Relaxed structures: Fm-3m ZrO2(111) on R-3m Ba3As2O8(0001)

7 cells of ZrO2(111) on 3 of Ba3As2O8(0001), with [2-31] along [10-10]; the film is strained by +4.8% and +4.8% in the plane and −4.7% along its normal. The learned potential PET-MAD placed the film on the substrate, for up to three pairs of terminations. DFT then relaxed up to 6 Å on each side of the interface, with the rest of the substrate held and the rest of the film rigid, and the same atoms of each slab alone.

The interface (18 As, 27 Ba, 170 O and 49 Zr atoms), relaxed in r2SCAN+rVV10:
264
Lattice="0 9.9625 0 -8.6278 -4.9813 0 0 0 53.76" pbc="T T F"
Ba -5.747 -0.002 6.839
Ba -8.623 4.979 6.839
Ba -2.872 4.979 6.839
O -7.117 -2.513 7.277
O -2.89 0.076 7.267
O -7.248 2.444 7.274
O -1.496 2.444 7.274
O -4.241 2.469 7.277
O -5.766 5.057 7.267
O -0.015 5.057 7.267
O -4.372 7.425 7.274
O -1.365 7.45 7.277
As -2.875 1.66 7.867
As -5.751 6.641 7.867
As 0.001 6.641 7.867
O -5.752 -0.003 9.296
O -2.876 4.978 9.296
O 0 9.959 9.296
Ba -8.626 -1.656 9.354
Ba -2.874 -1.656 9.354
Ba -5.75 3.325 9.354
O -2.876 1.651 9.563
O -5.752 6.632 9.563
O 0 6.632 9.563
As -5.752 0 10.988
As 0 0 10.988
As -2.876 4.981 10.988
O -7.14 -0.802 11.544
O -4.364 -0.801 11.544
O -1.388 -0.801 11.544
O -5.752 1.603 11.544
O 0 1.603 11.544
O -7.24 4.18 11.544
O -4.264 4.18 11.544
O -1.488 4.18 11.544
O -2.876 6.584 11.544
Ba -5.752 -3.321 12.113
Ba -2.876 1.66 12.113
Ba 0 6.642 12.113
Ba -2.876 -1.66 13.759
Ba -5.752 3.321 13.759
Ba 0 3.321 13.759
O -7.24 -4.18 14.328
O -5.752 -1.603 14.328
O -7.14 0.801 14.328
O -4.364 0.802 14.328
O -1.388 0.801 14.328
O -2.876 3.378 14.328
O -4.264 5.783 14.328
O -1.488 5.783 14.328
O 0 8.36 14.328
As -5.752 0 14.907
As 0 0 14.907
As -2.876 4.981 14.907
O -2.876 -1.66 16.338
O -5.752 3.321 16.338
O 0 3.321 16.338
Ba -5.752 -3.321 16.47
Ba -2.876 1.66 16.47
Ba 0 6.642 16.47
O -5.752 0 16.602
O 0 0 16.602
O -2.876 4.981 16.602
As -2.876 -1.66 18.033
As -5.752 3.321 18.033
As 0 3.321 18.033
O -7.24 -2.462 18.612
O -4.264 -2.462 18.612
O -2.876 -0.057 18.612
O -7.14 2.519 18.612
O -4.364 2.519 18.612
O -1.388 2.519 18.612
O -5.752 4.924 18.612
O 0 4.924 18.612
O -1.488 7.501 18.612
Ba -5.752 0 19.181
Ba 0 0 19.181
Ba -2.876 4.981 19.181
Ba -5.752 -3.321 20.827
Ba -2.876 1.66 20.827
Ba 0 6.642 20.827
O -4.259 -0.869 21.289
O -7.153 4.08 21.319
O -7.249 -0.834 21.379
O -5.776 1.698 21.397
O -1.35 4.159 21.372
O -2.824 6.694 21.436
O -1.459 9.047 21.44
O -8.608 -3.245 21.498
O -4.371 4.104 21.533
As -2.91 -1.647 21.949
As -8.617 -1.628 22.003
As -5.789 3.295 21.977
O -5.894 -3.335 23.349
O -2.65 1.717 23.288
O -3.063 -1.573 23.614
Ba -5.826 -0.118 23.644
O -6.057 3.229 23.638
Ba -8.543 4.916 23.577
O -8.615 -1.41 23.68
Ba -2.612 5.015 23.672
As -2.775 1.637 24.963
As -5.709 6.541 25.031
O -0.942 7.017 25.062
O -4.204 0.89 25.458
O -4.25 5.833 25.504
O -1.489 0.72 25.59
O -2.745 3.199 25.599
O -5.774 -1.861 25.677
O -6.99 5.62 25.652
O -7.063 1.043 25.79
Ba -3.039 -1.514 26.172
Ba -5.513 3.259 26.193
As -8.553 1.565 26.314
Ba -8.558 -2.159 26.461
O -0.654 5.294 27.211
O -8.281 2.938 27.338
O -8.532 -4.321 28.647
O -4.069 -0.781 28.585
O -1.663 3.145 28.636
O -7.28 -1.275 28.738
O -5.5 2.195 28.662
O -5.048 5.977 28.907
O -1.711 6.996 28.935
Zr -5.853 0.121 29.291
Zr -1.025 4.974 29.302
Zr -8.533 3.3 29.383
Zr -3.637 7.383 29.539
Zr -6.947 -3.299 29.614
Zr -1.671 1.38 29.696
Zr -4.706 3.788 29.723
O -7.956 1.228 29.874
O -6.74 4.279 30.069
O -1.536 -0.713 30.197
O -2.969 5.082 30.197
O -3.572 2.09 30.312
O -5.478 -1.759 30.388
O -0.128 2.266 30.572
O -5.792 0.656 31.319
O -0.748 4.685 31.529
O -3.215 7.468 31.529
O -6.635 -3.583 31.64
O -8.349 3.101 31.665
O -4.746 3.846 31.742
O -2.043 1.095 31.935
Zr -7.79 1.061 32.211
Zr -4.153 1.709 32.266
Zr -6.777 4.404 32.317
Zr -1.667 8.998 32.331
Zr -5.288 -2.013 32.405
Zr -2.789 5.398 32.359
Zr -0.54 2.692 32.453
O -7.332 -1.13 32.926
O -3.803 -0.416 32.945
O -8.611 -4.696 33.019
O -6.254 2.38 33.046
O -2.448 3.329 32.983
O -1.279 6.686 33.022
O -4.68 6.118 33.081
O -5.34 -1.817 34.482
O -7.805 1.03 34.482
O -4.107 1.742 34.482
O -0.409 2.453 34.482
O -6.572 4.588 34.482
O -2.875 5.3 34.482
O -1.642 8.858 34.482
Zr -7.395 -1.105 35.142
Zr -3.697 -0.394 35.142
Zr 0 0.318 35.142
Zr -6.163 2.453 35.142
Zr -2.465 3.164 35.142
Zr -4.93 6.011 35.142
Zr -1.232 6.723 35.142
O -6.982 -3.24 35.802
O -5.75 0.318 35.802
O -2.052 1.03 35.802
O -8.215 3.165 35.802
O -4.517 3.876 35.802
O -0.82 4.588 35.802
O -3.285 7.434 35.802
O -8.627 -4.663 37.278
O -7.394 -1.105 37.278
O -3.696 -0.393 37.278
O -6.161 2.453 37.278
O -2.464 3.165 37.278
O -4.929 6.011 37.278
O -1.231 6.723 37.278
Zr -6.984 -3.24 37.938
Zr -5.752 0.318 37.938
Zr -2.054 1.03 37.938
Zr -8.217 3.164 37.938
Zr -4.519 3.876 37.938
Zr -0.822 4.588 37.938
Zr -3.287 7.434 37.938
O -5.339 -1.817 38.598
O -7.804 1.03 38.598
O -4.106 1.741 38.598
O -0.409 2.453 38.598
O -6.572 4.588 38.598
O -2.874 5.299 38.598
O -1.641 8.857 38.598
O -6.983 -3.24 40.074
O -5.75 0.318 40.074
O -2.053 1.03 40.074
O -8.216 3.165 40.074
O -4.518 3.876 40.074
O -0.82 4.588 40.074
O -3.285 7.434 40.074
Zr -5.341 -1.817 40.734
Zr -7.806 1.03 40.734
Zr -4.108 1.741 40.734
Zr -0.411 2.453 40.734
Zr -6.574 4.588 40.734
Zr -2.876 5.299 40.734
Zr -1.643 8.857 40.734
O -8.626 -4.663 41.394
O -7.393 -1.105 41.394
O -3.696 -0.394 41.394
O -6.161 2.453 41.394
O -2.463 3.164 41.394
O -4.928 6.011 41.394
O -1.231 6.723 41.394
O -5.338 -1.818 42.879
O -7.803 1.029 42.879
O -4.105 1.741 42.879
O -0.407 2.452 42.879
O -6.57 4.587 42.879
O -2.873 5.299 42.879
O -1.64 8.857 42.879
Zr -8.621 -4.652 43.536
Zr -7.388 -1.093 43.536
Zr -3.691 -0.382 43.536
Zr -6.156 2.465 43.536
Zr -2.458 3.176 43.536
Zr -4.923 6.023 43.536
Zr -1.226 6.734 43.536
O -6.981 -3.241 44.209
O -5.748 0.317 44.209
O -2.051 1.029 44.209
O -8.213 3.164 44.209
O -4.516 3.875 44.209
O -0.818 4.587 44.209
O -3.283 7.433 44.209
O -8.626 -4.663 45.612
O -7.393 -1.105 45.612
O -3.696 -0.393 45.612
O -6.161 2.453 45.612
O -2.463 3.165 45.612
O -4.928 6.011 45.612
O -1.231 6.723 45.612
Zr -6.97 -3.24 46.277
Zr -5.737 0.318 46.277
Zr -2.04 1.03 46.277
Zr -8.202 3.164 46.277
Zr -4.505 3.876 46.277
Zr -0.807 4.588 46.277
Zr -3.272 7.434 46.277
O -5.341 -1.816 46.967
O -7.806 1.03 46.967
O -4.108 1.742 46.967
O -0.411 2.454 46.967
O -6.573 4.588 46.967
O -2.876 5.3 46.967
O -1.643 8.858 46.967

The strained slab of Fm-3m ZrO2(111) alone (98 O and 49 Zr atoms), relaxed in r2SCAN+rVV10:
147
Lattice="0 9.9625 0 -8.6278 -4.9813 0 0 0 32" pbc="T T F"
O -5.779 2.37 6.845
O -3.626 0.069 6.911
O -1.884 2.97 6.928
O -0.323 -0.046 6.97
O -7.305 -1.135 7.089
O -4.929 5.92 7.093
O -1.222 6.506 7.117
Zr -1.941 1.015 7.634
Zr -5.43 0.526 7.703
Zr -0.652 4.369 7.708
Zr -6.695 -2.995 7.821
Zr -4.793 3.849 7.832
Zr -8.517 3.118 7.863
Zr -3.185 6.984 7.882
O -5.092 -1.787 8.339
O -6.675 4.404 8.415
O -2.897 5.036 8.43
O -7.621 1.174 8.476
O -0.082 2.249 8.536
O -1.809 8.573 8.531
O -4.005 1.948 8.552
O -6.625 -3.3 9.834
O -5.57 0.248 9.825
O -1.975 0.94 9.8
O -0.735 4.488 9.765
O -3.333 7.169 9.914
O -8.289 3.193 9.95
O -4.6 3.908 9.954
Zr -7.796 0.973 10.511
Zr -0.433 2.43 10.549
Zr -5.248 -1.841 10.554
Zr -4.107 1.64 10.566
Zr -6.508 4.551 10.571
Zr -2.885 5.211 10.602
Zr -1.552 8.922 10.58
O -8.57 -4.632 11.213
O -7.325 -1.157 11.175
O -3.604 -0.46 11.223
O -6.144 2.356 11.195
O -2.396 3.086 11.187
O -1.176 6.575 11.21
O -4.863 5.913 11.331
O -5.282 -1.881 12.701
O -7.747 0.966 12.701
O -4.049 1.677 12.701
O -0.352 2.389 12.701
O -6.514 4.524 12.701
O -2.817 5.235 12.701
O -1.584 8.793 12.701
Zr -8.57 -4.728 13.361
Zr -7.338 -1.169 13.361
Zr -3.64 -0.458 13.361
Zr -6.105 2.389 13.361
Zr -2.407 3.1 13.361
Zr -4.872 5.947 13.361
Zr -1.175 6.658 13.361
O -6.925 -3.304 14.021
O -5.692 0.254 14.021
O -1.995 0.965 14.021
O -8.157 3.1 14.021
O -4.46 3.812 14.021
O -0.762 4.524 14.021
O -3.227 7.37 14.021
O -8.569 -4.727 15.497
O -7.336 -1.169 15.497
O -3.639 -0.458 15.497
O -6.104 2.389 15.497
O -2.406 3.1 15.497
O -4.871 5.947 15.497
O -1.173 6.659 15.497
Zr -6.927 -3.304 16.157
Zr -5.694 0.254 16.157
Zr -1.996 0.965 16.157
Zr -8.159 3.1 16.157
Zr -4.462 3.812 16.157
Zr -0.764 4.523 16.157
Zr -3.229 7.37 16.157
O -5.281 -1.881 16.817
O -7.746 0.965 16.817
O -4.049 1.677 16.817
O -0.351 2.389 16.817
O -6.514 4.524 16.817
O -2.816 5.235 16.817
O -1.584 8.793 16.817
O -6.925 -3.304 18.293
O -5.693 0.254 18.293
O -1.995 0.966 18.293
O -8.158 3.1 18.293
O -4.46 3.812 18.293
O -0.763 4.524 18.293
O -3.228 7.37 18.293
Zr -5.283 -1.881 18.953
Zr -7.748 0.965 18.953
Zr -4.051 1.677 18.953
Zr -0.353 2.389 18.953
Zr -6.516 4.523 18.953
Zr -2.818 5.235 18.953
Zr -1.586 8.793 18.953
O -8.568 -4.728 19.613
O -7.336 -1.169 19.613
O -3.638 -0.458 19.613
O -6.103 2.389 19.613
O -2.405 3.1 19.613
O -4.87 5.947 19.613
O -1.173 6.658 19.613
O -5.28 -1.882 21.097
O -7.745 0.965 21.097
O -4.048 1.676 21.097
O -0.35 2.388 21.097
O -6.513 4.523 21.097
O -2.815 5.234 21.097
O -1.582 8.792 21.097
Zr -8.563 -4.716 21.755
Zr -7.331 -1.158 21.755
Zr -3.633 -0.446 21.755
Zr -6.098 2.4 21.755
Zr -2.4 3.112 21.755
Zr -4.865 5.958 21.755
Zr -1.168 6.67 21.755
O -6.923 -3.305 22.428
O -5.691 0.253 22.428
O -1.993 0.965 22.428
O -8.156 3.099 22.428
O -4.458 3.811 22.428
O -0.76 4.522 22.428
O -3.226 7.369 22.428
O -8.568 -4.727 23.831
O -7.336 -1.169 23.831
O -3.638 -0.457 23.831
O -6.103 2.389 23.831
O -2.405 3.101 23.831
O -4.87 5.947 23.831
O -1.173 6.659 23.831
Zr -6.912 -3.304 24.495
Zr -5.68 0.254 24.495
Zr -1.982 0.965 24.495
Zr -8.145 3.1 24.495
Zr -4.447 3.812 24.495
Zr -0.749 4.523 24.495
Zr -3.215 7.37 24.495
O -5.283 -1.88 25.186
O -7.748 0.966 25.186
O -4.051 1.678 25.186
O -0.353 2.389 25.186
O -6.516 4.524 25.186
O -2.818 5.236 25.186
O -1.585 8.794 25.186
